Relaxed structures from a DFT study of a Si vacancy near the interface of SiO2 on Si0.75Ge0.25(001) strained to Si

They can include metastable forms and reference structures, such as a clean host or a free molecule. Learned potentials proposed many of the starting structures, and made any amorphous part.

A periodic cell (Ge40H12O138Si225, charge -1, net moment 1 μB), relaxed in HSE06:
415
Lattice="10.8886 10.8886 0 -10.8886 10.8886 0 0.5327 0.1803 30.2467" pbc="T T T"
O 2.349 8.703 0.014
O -8.089 8.186 0.174
O -2.542 2.738 0.267
O -2.477 13.477 0.268
Si 3.727 9.461 0.561
H 2.148 13.727 0.556
Si 4.423 14.999 0.61
Si 1.648 17.979 0.625
Si 1.28 1.277 0.721
Si -6.976 9.311 0.653
Si -6.421 14.97 0.735
Si 7.376 7.391 0.774
Si 9.111 9.104 0.757
Si -3.432 12.236 0.796
Si 1.451 12.46 0.827
Si 7.264 12.482 0.768
Si -1.438 3.825 0.856
Si -3.656 7.154 0.892
Si -1.462 14.644 0.855
Si 2.774 5.416 1.736
Si 2.807 16.277 1.85
Si 5.409 8.204 1.852
Si -5.376 8.195 2.004
Si -0.368 8.754 2.008
Si -8.075 10.92 1.989
Si -2.623 16.397 1.957
Si 0.067 19.084 1.975
Si -2.586 5.479 2.06
Si -2.239 10.566 2.107
Si 8.269 10.854 2.096
Si 2.792 11.008 2.065
Si -5.08 13.511 2.051
Si 5.688 13.674 2.063
Si 0.079 2.646 2.17
Si -0.033 13.496 2.263
Si 4.117 6.717 3.188
Si 1.602 4.073 3.278
Si -1.217 6.92 3.309
Si -9.437 9.544 3.346
Si 6.765 9.537 3.326
Si -6.653 12.277 3.323
Si 1.481 14.955 3.337
Si 4.151 17.649 3.297
Si -3.948 9.508 3.362
Si 1.406 9.6 3.366
Si 4.225 12.335 3.369
Si -3.907 15.006 3.405
Si -1.228 17.677 3.357
Si -3.908 4.126 3.462
Si 9.613 12.191 3.486
Si -1.323 12.146 3.595
Ge 0.176 5.456 4.642
Si 2.837 8.158 4.606
Ge 5.501 5.469 4.699
Si -8.052 8.167 4.68
Si 8.237 8.185 4.66
Ge -5.329 10.886 4.736
Si -8.015 13.624 4.716
Si 2.867 13.674 4.745
Si -2.572 2.74 4.801
Si -2.609 8.162 4.755
Ge 5.511 10.911 4.783
Si -2.604 13.655 4.822
Ge 0.119 16.31 4.76
Ge 5.516 16.345 4.77
Ge 0.108 21.723 4.823
Ge 0.138 10.87 4.915
Si -1.196 4.106 6.111
Ge 1.52 6.835 6.107
Si -6.707 9.496 6.109
Si 4.128 9.495 6.097
Si -6.7 14.971 6.129
Ge -3.964 17.713 6.124
Ge 1.504 17.721 6.148
Si -1.315 20.366 6.141
Ge -3.958 6.826 6.183
Si -1.284 9.485 6.202
Ge -9.365 12.263 6.151
Ge -3.984 12.288 6.188
Ge 1.533 12.314 6.208
Ge 6.93 12.283 6.185
Si -1.227 14.952 6.189
Si 4.18 14.984 6.182
Si 0.125 2.747 7.518
Si -2.568 5.411 7.512
Si 2.862 5.445 7.516
Si 0.108 8.149 7.525
Si -5.36 8.198 7.539
Si 5.524 8.197 7.497
Si -8.032 10.853 7.516
Si 2.858 10.862 7.536
Si 8.29 10.871 7.543
Si 5.544 13.644 7.549
Si -5.364 13.654 7.543
Si -2.592 16.325 7.515
Si 0.076 19.055 7.515
Si -2.606 10.887 7.554
Si 0.118 13.637 7.586
Si 2.853 16.344 7.559
Si 1.511 4.07 8.872
Si -1.244 6.791 8.873
Si 4.19 6.836 8.884
Si -3.98 9.536 8.897
Si 1.475 9.507 8.875
Si 6.902 9.524 8.877
Si -6.72 12.272 8.858
Si -1.264 12.266 8.917
Si 4.186 12.267 8.87
Si 9.635 12.274 8.882
Si -3.946 14.97 8.882
Si 1.508 14.969 8.914
Si 6.958 14.961 8.887
Si -1.256 17.688 8.875
Si 4.188 17.729 8.916
Si 1.473 20.393 8.862
Si -2.601 8.157 10.216
Si 8.277 8.162 10.215
Ge 0.116 5.406 10.258
Ge 5.565 5.445 10.265
Si 2.843 8.197 10.267
Ge -5.373 10.922 10.262
Ge 0.104 10.86 10.278
Ge 5.53 10.911 10.265
Si -8.02 13.627 10.259
Si -2.604 13.641 10.29
Si 2.879 13.622 10.27
Si 8.296 13.625 10.287
Ge 0.105 16.313 10.274
Ge 5.576 16.327 10.271
Si 2.827 19.089 10.279
Ge 0.108 21.76 10.261
Si -1.295 9.474 11.629
Si 9.594 9.483 11.617
Si -1.237 4.065 11.684
Ge -3.922 6.829 11.69
Ge 1.509 6.791 11.671
Ge 6.962 6.828 11.688
Si -6.74 9.576 11.665
Si 4.157 9.57 11.665
Ge -9.365 12.258 11.665
Ge -4.009 12.31 11.703
Ge 1.525 12.254 11.67
Ge 6.892 12.299 11.708
Si -6.675 14.96 11.668
Si -1.245 14.961 11.69
Si 4.222 14.956 11.675
Ge 1.501 17.686 11.689
Si 0.14 2.718 13.03
Si 0.043 8.113 13
Si -5.353 8.24 12.979
Si 5.54 8.238 12.983
Si -2.666 10.821 12.972
Si 8.233 10.816 12.984
Si 0.137 13.607 13.027
Si 0.031 19.012 13.007
Si -2.559 5.426 13.081
Si 2.912 5.426 13.058
Si -8.041 10.906 13.124
Si 2.853 10.901 13.123
Si -2.566 16.319 13.086
Si 2.912 16.311 13.058
Si -5.37 13.682 13.155
Si 5.527 13.674 13.156
Si -1.286 12.179 14.234
Si 9.614 12.178 14.243
Si 1.418 9.438 14.31
Si 1.413 20.333 14.313
Si 1.548 4.05 14.386
Si 4.258 6.889 14.359
Si -4.021 9.53 14.403
Si 6.872 9.52 14.411
Si 1.547 14.934 14.385
Si 4.253 17.777 14.354
Si -1.251 6.803 14.475
Si -6.723 12.312 14.545
Si 4.17 12.308 14.547
Si -3.922 15.024 14.491
Si 6.972 15.021 14.487
Si -1.263 17.695 14.483
Si 0.003 10.763 15.576
Si 10.892 10.758 15.593
Si 2.805 8.162 15.694
Si -2.522 13.536 15.679
Si 8.371 13.536 15.68
Si 2.797 19.048 15.691
Ge 0.199 5.412 15.785
Ge -5.126 5.749 15.824
Ge 5.766 5.753 15.834
Si -2.633 8.221 15.777
Si 8.241 8.208 15.805
Ge 0.196 16.297 15.779
Si 3.007 2.974 15.929
Ge -5.317 10.921 15.883
Ge 5.574 10.914 15.884
Si 3.005 13.859 15.93
O 1.054 11.782 16.309
O 1.055 0.87 16.35
Si -0.818 3.622 16.952
Si -0.825 14.514 16.953
Si 4.197 4.607 17.061
Si 1.807 6.574 17.097
Si -6.932 9.613 17.078
Si 3.96 9.616 17.089
Si 9.395 9.75 17.074
Si -1.489 9.76 17.065
Si -3.6 12.058 17.133
Si 7.291 12.052 17.126
Si 4.194 15.495 17.059
Si 1.798 17.458 17.095
O 2.309 2.639 17.432
Si 0.798 12.911 17.441
O 2.304 13.524 17.433
Si 0.804 2.025 17.455
Ge -3.955 7.185 17.478
Ge 6.92 7.177 17.523
O 3.015 5.605 17.629
O -2.53 10.912 17.623
O 8.361 10.91 17.628
O 3.012 16.495 17.625
H -7.859 10.537 17.784
H 3.025 10.547 17.777
H -1.259 4.005 18.304
O -5.875 14.874 18.324
H -1.276 14.905 18.3
O 5.005 14.87 18.324
O 1.094 7.223 18.407
O -0.907 8.965 18.377
O -4.089 12.919 18.431
O 6.79 12.911 18.42
O 1.073 18.092 18.405
O -0.914 19.848 18.39
Si -5.544 8.577 18.594
Si 5.32 8.571 18.628
O 0.327 1.298 18.815
O 0.316 12.142 18.779
O -3.354 4.481 19.115
Si -0.266 7.68 19.134
Si -4.587 14.304 19.101
Si 6.308 14.304 19.08
O -1.3 6.422 19.155
O -3.361 15.371 19.177
O -1.317 17.318 19.215
Si -0.271 18.566 19.151
Si -2.878 6.028 19.348
O -4.962 9.874 19.437
Si -2.893 16.919 19.419
O 5.926 9.854 19.474
O -6.106 7.545 19.746
O 4.724 7.554 19.779
Si 0.03 1.271 20.394
Si 0.035 12.147 20.364
O 0.14 8.153 20.625
O -5.09 14.009 20.59
O 5.839 14.016 20.582
O 0.166 19.052 20.627
O -1.555 12.099 20.721
O 9.326 12.076 20.733
O -3.125 6.322 20.937
Si -5.257 10.431 20.932
O 0.683 13.5 20.926
O 0.647 2.618 21.003
Si 5.639 10.415 20.97
O -10.188 10.798 20.976
O 0.686 10.785 20.966
O -6.265 11.687 20.995
O 4.663 11.694 21.025
O -3.136 17.207 21.014
O -7.656 13.863 21.303
O 3.268 13.864 21.261
Si -6.294 7.684 21.352
Si 4.552 7.685 21.388
O -3.862 10.935 21.541
Si -6.193 13.233 21.469
Si 4.732 13.25 21.465
Si 0.016 9.444 21.587
O 7.044 10.882 21.589
Si 0.051 20.338 21.596
O 1.577 4.975 21.734
O 1.609 15.864 21.658
O 3.076 18.151 21.694
O 3.04 7.263 21.762
O -5.947 9.216 21.761
O 4.914 9.216 21.794
O -1.567 9.72 21.808
Si 8.599 11.139 21.849
Si -2.305 11.159 21.819
Si 1.796 14.245 21.816
Si 1.77 3.357 21.886
O 9.36 9.713 21.851
O -5.322 6.709 22.182
O 5.525 6.702 22.205
Si -3.831 6.133 22.385
Si -3.881 17.013 22.448
Si 2.381 16.97 22.549
Si 2.339 6.09 22.625
O -3.87 4.582 22.865
O -3.943 15.457 22.905
O 0.723 9.16 22.997
O -5.657 13.385 22.987
O 5.258 13.435 22.984
O 0.793 20.045 22.989
O -2.146 11.836 23.264
O 8.764 11.84 23.282
O 1.542 13.722 23.318
O 3.533 16.144 23.323
O 1.535 2.83 23.391
O 3.477 5.258 23.415
O -3.109 7.004 23.542
O 1.374 6.745 23.73
O 1.439 17.611 23.679
O -3.214 17.854 23.663
Si -4.696 14.365 23.846
Si 6.246 14.407 23.824
H 1.932 3.277 24.143
H 1.96 14.158 24.065
Si 0.665 8.11 24.219
Si 0.679 18.946 24.162
O -0.842 18.532 24.387
O -0.842 7.746 24.589
Si -2.769 12.1 24.722
Si 8.163 12.129 24.743
O -3.659 13.446 24.665
O 7.252 13.464 24.661
Si 3.938 5.118 24.948
Si -2.31 7.223 24.931
O -5.591 15.151 24.936
O 5.368 15.254 24.885
Si 3.963 16.038 24.867
Si -2.264 18.094 24.955
O -3.668 10.815 25.164
O 7.301 10.834 25.23
H 3.359 10.309 25.341
O 1.374 8.753 25.505
O 2.767 15.175 25.54
O 4.099 17.501 25.516
O 1.282 19.545 25.513
O 4.189 6.572 25.573
O 2.718 4.331 25.668
O -2.249 5.791 25.699
O -1.52 12.352 25.709
O 9.424 12.412 25.709
O -2.138 16.697 25.777
O -2.972 8.359 25.885
O 8.134 8.412 25.934
O 5.634 8.76 25.943
O -5.471 8.883 25.94
H -8.119 10.629 26.059
Si -4.012 9.573 26.153
Si 7.019 9.563 26.203
Si 2.508 9.598 26.299
O 0.804 13.646 26.341
O 0.742 2.872 26.567
Si -6.36 7.707 26.629
Si -8.794 9.468 26.649
Si 4.681 7.657 26.663
Si -0.662 13.123 26.831
Si 2.079 14.502 26.836
Si -0.741 2.303 26.921
Si 2.039 3.729 27.009
O -1.649 3.614 27.241
Si -1.973 5.204 27.187
O -7.679 8.424 27.234
O 3.39 8.508 27.153
O -1.492 14.47 27.227
Si -1.889 16.05 27.243
O 1.836 10.706 27.264
O 3.183 13.558 27.526
O 5.324 15.102 27.606
O -3.979 10.184 27.655
O 6.949 10.174 27.709
O -7.767 13.618 27.667
O -5.555 15.043 27.72
O -0.727 6.047 27.782
O 5.44 6.83 27.837
O -5.524 6.892 27.758
O 1.064 20.876 27.782
O 5.449 12.377 27.872
O 1.661 15.667 27.859
O -0.675 16.888 27.938
O 1.674 4.964 27.987
O -0.377 11.999 27.98
O -3.299 5.47 28.062
O 10.314 12.092 28.104
O -5.512 12.344 28.061
O -3.247 16.232 28.082
Si 4.642 13.742 28.183
Si -6.299 13.734 28.338
Si 6.005 16.399 28.316
Si -4.821 16.323 28.411
Si 0.877 11.093 28.51
Si 6.155 11.173 28.715
Si 0.497 5.736 28.803
Si 10.995 10.789 28.812
Si -4.72 11.106 28.764
Si 0.596 16.402 28.821
O 0.503 9.674 29.202
O 1.034 7.111 29.444
O 9.898 9.761 29.426
O 5.033 10.33 29.525
O 1.38 17.614 29.538
O -5.773 10.176 29.569
O 1.616 11.997 29.615
H -3.165 18.209 29.572
H -3.034 7.431 29.663
O -3.594 11.716 29.739
O 7.202 11.888 29.706
O 4.552 13.994 29.774
O -0.076 4.687 29.879
O -6.44 14.007 29.915
O 0.036 15.334 29.886
O 5.736 16.298 29.915
H 2.387 2.375 29.985
O -5.032 16.209 30.012
O -9.951 11.257 30.106
Si 1.26 8.564 30.157

A periodic cell (Ge40H12O138Si225, charge -2), relaxed in HSE06:
415
Lattice="10.8886 10.8886 0 -10.8886 10.8886 0 0.5327 0.1803 30.2467" pbc="T T T"
O 2.328 8.709 0.022
O -8.074 8.179 0.188
O -2.549 2.746 0.277
O -2.47 13.469 0.278
Si 3.709 9.463 0.567
H 2.132 13.726 0.561
Si 4.408 14.978 0.614
Si 1.663 17.974 0.633
Si 1.283 1.28 0.736
Si -6.93 9.281 0.676
Si 7.376 7.393 0.785
Si -3.337 7.486 0.774
Si 9.114 9.105 0.769
Si -3.42 12.217 0.804
Si 1.443 12.457 0.841
Si 7.258 12.491 0.773
Si -6.412 14.962 0.751
Si -1.472 3.867 0.875
Si -1.459 14.638 0.864
Si 2.779 5.41 1.744
Si -5.275 8.132 1.934
Si 5.403 8.207 1.856
Si 2.812 16.27 1.86
Si -2.659 5.572 1.972
Si -0.426 8.744 1.992
Si -8.059 10.909 1.986
Si -2.622 16.395 1.963
Si 0.076 19.083 1.979
Si -2.246 10.533 2.105
Si 8.269 10.86 2.099
Si 2.783 11.003 2.08
Si -5.07 13.499 2.061
Si 5.684 13.674 2.073
Si 0.065 2.662 2.164
Si -0.037 13.494 2.28
Si 4.114 6.719 3.195
Si 1.593 4.074 3.285
Si -1.243 6.897 3.292
Si -9.427 9.545 3.348
Si 6.764 9.54 3.327
Si 1.388 9.576 3.347
Si -6.652 12.271 3.331
Si 1.482 14.953 3.341
Si 4.188 17.663 3.258
Si -3.889 4.16 3.417
Si -3.969 9.493 3.352
Si 4.222 12.333 3.37
Si -3.906 15.004 3.413
Si -1.223 17.677 3.359
Si 9.614 12.199 3.487
Si -1.344 12.142 3.589
Ge 0.165 5.467 4.639
Si 2.833 8.167 4.606
Ge 5.501 5.47 4.701
Si -8.029 8.16 4.66
Si -2.611 8.162 4.743
Si 8.239 8.187 4.659
Ge -5.318 10.882 4.739
Si -8.014 13.625 4.714
Ge 5.518 16.341 4.748
Si -2.58 2.761 4.78
Ge 5.51 10.913 4.787
Si -2.599 13.658 4.83
Si 2.866 13.671 4.75
Ge 0.123 16.31 4.764
Ge 0.11 21.725 4.818
Ge 0.133 10.865 4.897
Si -1.197 4.106 6.105
Ge 1.519 6.836 6.103
Si -6.705 9.496 6.104
Si 4.129 9.493 6.099
Ge -9.364 12.264 6.15
Si -6.702 14.972 6.13
Ge -3.962 17.714 6.125
Ge 1.518 17.728 6.137
Si -1.311 20.369 6.138
Ge -3.961 6.824 6.169
Si -1.287 9.484 6.192
Ge -3.984 12.293 6.19
Ge 1.525 12.305 6.2
Ge 6.936 12.294 6.174
Si -1.225 14.957 6.195
Si 4.187 14.988 6.173
Si 0.122 2.748 7.513
Si -2.57 5.413 7.504
Si 2.861 5.449 7.514
Si -5.357 8.195 7.533
Si 0.107 8.152 7.52
Si 5.526 8.198 7.498
Si -8.031 10.85 7.512
Si -2.603 10.886 7.55
Si 2.857 10.862 7.533
Si 8.29 10.877 7.535
Si 5.545 13.646 7.544
Si -5.363 13.657 7.544
Si -2.59 16.329 7.519
Si 0.082 19.055 7.508
Si 0.121 13.635 7.585
Si 2.857 16.345 7.553
Si 1.51 4.071 8.868
Si -1.245 6.792 8.867
Si 4.19 6.836 8.883
Si -3.979 9.535 8.892
Si 1.474 9.507 8.872
Si 6.906 9.528 8.873
Si -6.72 12.272 8.855
Si -1.264 12.266 8.915
Si 4.187 12.269 8.865
Si 9.636 12.275 8.879
Si -3.946 14.973 8.883
Si 1.512 14.97 8.909
Si 6.96 14.962 8.883
Si -1.252 17.693 8.874
Si 4.19 17.73 8.912
Si 1.474 20.393 8.86
Si -2.6 8.158 10.213
Si 8.281 8.166 10.214
Ge 0.115 5.407 10.253
Ge 5.566 5.448 10.266
Si 2.843 8.198 10.265
Ge -5.372 10.921 10.258
Ge 0.105 10.86 10.277
Ge 5.531 10.913 10.261
Si -8.02 13.628 10.256
Si -2.603 13.641 10.289
Si 2.881 13.624 10.267
Si 8.297 13.626 10.284
Ge 0.108 16.314 10.27
Ge 5.577 16.328 10.268
Si 2.828 19.089 10.276
Ge 0.108 21.76 10.259
Si -1.294 9.475 11.627
Si 9.595 9.485 11.618
Si -1.237 4.066 11.682
Ge -3.921 6.83 11.687
Ge 1.509 6.792 11.668
Ge 6.964 6.831 11.685
Si -6.739 9.577 11.663
Si 4.158 9.571 11.663
Ge -9.365 12.259 11.663
Ge -4.009 12.31 11.701
Ge 1.526 12.255 11.667
Ge 6.893 12.3 11.706
Si -6.675 14.96 11.667
Si -1.243 14.962 11.688
Si 4.223 14.957 11.674
Ge 1.502 17.687 11.688
Si 0.14 2.719 13.028
Si 0.044 8.114 12.999
Si -5.352 8.241 12.977
Si 5.541 8.24 12.981
Si -2.665 10.822 12.971
Si 8.234 10.818 12.985
Si 0.138 13.608 13.025
Si 0.033 19.013 13.007
Si -2.559 5.427 13.079
Si 2.913 5.426 13.056
Si -8.04 10.906 13.122
Si 2.854 10.902 13.121
Si -2.564 16.32 13.084
Si 2.913 16.311 13.057
Si -5.37 13.682 13.153
Si 5.528 13.675 13.155
Si -1.284 12.18 14.232
Si 9.615 12.179 14.244
Si 1.418 9.44 14.309
Si 1.414 20.334 14.313
Si 1.548 4.051 14.385
Si 4.258 6.89 14.356
Si -4.021 9.53 14.401
Si 6.872 9.521 14.411
Si 1.548 14.934 14.384
Si 4.254 17.778 14.353
Si -1.251 6.803 14.474
Si -6.723 12.313 14.545
Si 4.17 12.309 14.546
Si -3.921 15.025 14.489
Si 6.973 15.022 14.486
Si -1.262 17.696 14.483
Si 0.003 10.763 15.576
Si 10.892 10.758 15.594
Si 2.805 8.162 15.693
Si -2.521 13.537 15.678
Si 8.372 13.536 15.68
Si 2.798 19.048 15.691
Ge 0.199 5.413 15.785
Ge -5.125 5.749 15.823
Ge 5.767 5.753 15.833
Si -2.633 8.221 15.777
Si 8.24 8.207 15.805
Ge 0.197 16.298 15.778
Si 3.007 2.975 15.929
Ge -5.316 10.921 15.883
Ge 5.575 10.915 15.885
Si 3.005 13.86 15.93
O 1.053 11.779 16.317
O 1.053 0.865 16.361
Si -0.818 3.623 16.952
Si -0.825 14.515 16.953
Si 4.197 4.608 17.059
Si 1.808 6.574 17.096
Si -6.93 9.613 17.079
Si 3.96 9.615 17.089
Si 9.393 9.749 17.073
Si -1.489 9.76 17.063
Si -3.6 12.059 17.132
Si 7.292 12.052 17.126
Si 4.194 15.496 17.058
Si 1.799 17.458 17.094
O 2.309 2.64 17.433
Si 0.798 12.912 17.444
O 2.304 13.525 17.434
Si 0.804 2.027 17.458
Ge -3.955 7.186 17.479
Ge 6.919 7.177 17.524
O 3.016 5.606 17.63
O -2.529 10.913 17.625
O 8.361 10.91 17.63
O 3.013 16.495 17.627
H -7.856 10.536 17.788
H 3.027 10.545 17.78
H -1.256 4.005 18.305
O -5.875 14.875 18.323
H -1.276 14.905 18.3
O 5.006 14.87 18.324
O 1.095 7.223 18.407
O -0.906 8.966 18.377
O -4.088 12.92 18.432
O 6.792 12.911 18.421
O 1.073 18.09 18.406
O -0.914 19.848 18.39
Si -5.544 8.576 18.596
Si 5.32 8.57 18.629
O 0.328 1.308 18.824
O 0.319 12.148 18.786
O -3.353 4.482 19.116
Si -0.265 7.682 19.134
Si -4.588 14.304 19.101
Si 6.309 14.304 19.079
O -1.299 6.423 19.157
O -3.361 15.371 19.181
O -1.318 17.318 19.218
Si -0.271 18.566 19.151
Si -2.878 6.03 19.35
O -4.962 9.874 19.439
Si -2.893 16.92 19.421
O 5.924 9.854 19.476
O -6.105 7.545 19.75
O 4.723 7.554 19.781
Si 0.03 1.273 20.402
Si 0.037 12.149 20.37
O 0.141 8.155 20.624
O -5.092 14.008 20.59
O 5.84 14.017 20.582
O 0.168 19.053 20.626
O -1.552 12.101 20.727
O 9.325 12.077 20.739
O -3.122 6.321 20.939
Si -5.256 10.43 20.935
O 0.686 13.501 20.936
O 0.644 2.618 21.019
Si 5.637 10.415 20.971
O -10.189 10.798 20.978
O 0.687 10.785 20.97
O -6.265 11.686 20.999
O 4.664 11.696 21.026
O -3.135 17.206 21.018
O -7.658 13.861 21.303
O 3.271 13.868 21.262
Si -6.291 7.682 21.356
Si 4.552 7.686 21.391
O -3.86 10.937 21.541
Si -6.193 13.233 21.471
Si 4.735 13.252 21.467
Si 0.016 9.443 21.589
O 7.043 10.88 21.59
Si 0.05 20.336 21.597
O 1.578 4.974 21.746
O 1.609 15.864 21.667
O 3.079 18.148 21.7
O 3.041 7.26 21.765
O -5.944 9.215 21.764
O 4.91 9.218 21.795
O -1.566 9.721 21.808
O 9.358 9.709 21.847
Si -2.304 11.159 21.823
Si 1.801 14.246 21.825
Si 1.773 3.356 21.897
Si 8.598 11.136 21.852
O -5.318 6.707 22.185
O 5.528 6.706 22.207
Si -3.827 6.131 22.389
Si -3.88 17.013 22.453
Si 2.342 6.09 22.635
Si 2.385 16.97 22.558
O -3.866 4.579 22.865
O -3.946 15.457 22.908
O 0.724 9.159 22.999
O -5.659 13.387 22.988
O 5.262 13.435 22.984
O 0.791 20.045 22.99
O -2.147 11.834 23.268
O 8.763 11.831 23.287
O 1.553 13.72 23.324
O 3.534 16.14 23.329
O 1.547 2.826 23.401
O 3.482 5.261 23.423
O -3.104 7.002 23.544
O 1.377 6.749 23.738
O 1.441 17.615 23.686
O -3.211 17.853 23.667
Si 6.25 14.406 23.828
Si -4.698 14.365 23.851
H 1.964 14.157 24.075
H 1.935 3.274 24.157
Si 0.666 8.113 24.227
Si 0.679 18.95 24.169
O -0.841 18.533 24.39
O -0.841 7.747 24.591
Si -2.772 12.096 24.727
Si 8.164 12.123 24.75
O -3.66 13.443 24.664
O 7.257 13.461 24.66
Si -2.308 7.221 24.939
O -5.591 15.15 24.941
O 5.372 15.254 24.886
Si 3.966 16.035 24.875
Si 3.937 5.115 24.959
Si -2.262 18.095 24.962
O -3.671 10.811 25.163
O 7.297 10.832 25.236
H 3.363 10.308 25.348
O 1.375 8.761 25.508
O 2.771 15.169 25.545
O 4.098 17.502 25.512
O 1.281 19.555 25.515
O 4.187 6.569 25.584
O 2.717 4.325 25.67
O -2.246 5.789 25.7
O -1.523 12.354 25.711
O 9.43 12.401 25.71
O -2.135 16.699 25.782
O -2.972 8.361 25.884
O 8.136 8.415 25.938
O 5.635 8.752 25.949
O -5.471 8.88 25.945
H -8.115 10.629 26.073
Si -4.014 9.572 26.161
Si 7.016 9.562 26.214
Si 2.509 9.603 26.308
O 0.796 13.654 26.334
O 0.75 2.856 26.565
Si -6.359 7.701 26.635
Si 4.679 7.655 26.675
Si -8.792 9.468 26.661
Si -0.665 13.126 26.834
Si 2.075 14.499 26.842
Si -0.735 2.294 26.924
Si 2.036 3.727 27.017
O -1.641 3.605 27.23
Si -1.981 5.194 27.191
O -7.681 8.416 27.235
O 3.389 8.509 27.158
O -1.497 14.471 27.228
O 1.84 10.716 27.267
Si -1.887 16.052 27.252
O 3.167 13.542 27.529
O 5.29 15.097 27.607
O -3.98 10.191 27.655
O 6.944 10.172 27.717
O -7.765 13.624 27.676
O -5.553 15.042 27.728
O -0.742 6.041 27.791
O 5.438 6.828 27.848
O -5.528 6.88 27.755
O 1.065 20.872 27.791
O 5.44 12.368 27.869
O 1.659 15.665 27.861
O -0.671 16.888 27.942
O 1.659 4.965 27.981
O -3.322 5.422 28.042
O -0.375 12.003 27.978
O 10.315 12.083 28.106
O -5.515 12.342 28.063
O -3.248 16.238 28.085
Si 4.627 13.731 28.19
Si -6.296 13.732 28.349
Si 5.991 16.386 28.328
Si -4.821 16.321 28.424
Si 0.875 11.092 28.516
Si 6.146 11.173 28.724
Si 0.484 5.733 28.813
Si 10.998 10.787 28.825
Si -4.721 11.105 28.775
Si 0.599 16.401 28.831
O 0.496 9.668 29.183
O 1.035 7.108 29.44
O 9.901 9.758 29.435
O 5.023 10.325 29.529
O 1.387 17.611 29.544
O -5.775 10.178 29.576
O 1.605 11.991 29.628
H -3.162 18.211 29.582
H -3.271 7.279 29.654
O -3.593 11.729 29.736
O 7.194 11.89 29.71
O 4.538 13.963 29.781
O -0.074 4.675 29.884
O -6.433 14.005 29.925
O 0.032 15.332 29.889
O 5.697 16.272 29.912
H 2.391 2.373 29.995
O -5.025 16.204 30.022
O -9.949 11.261 30.114
Si 1.234 8.563 30.161
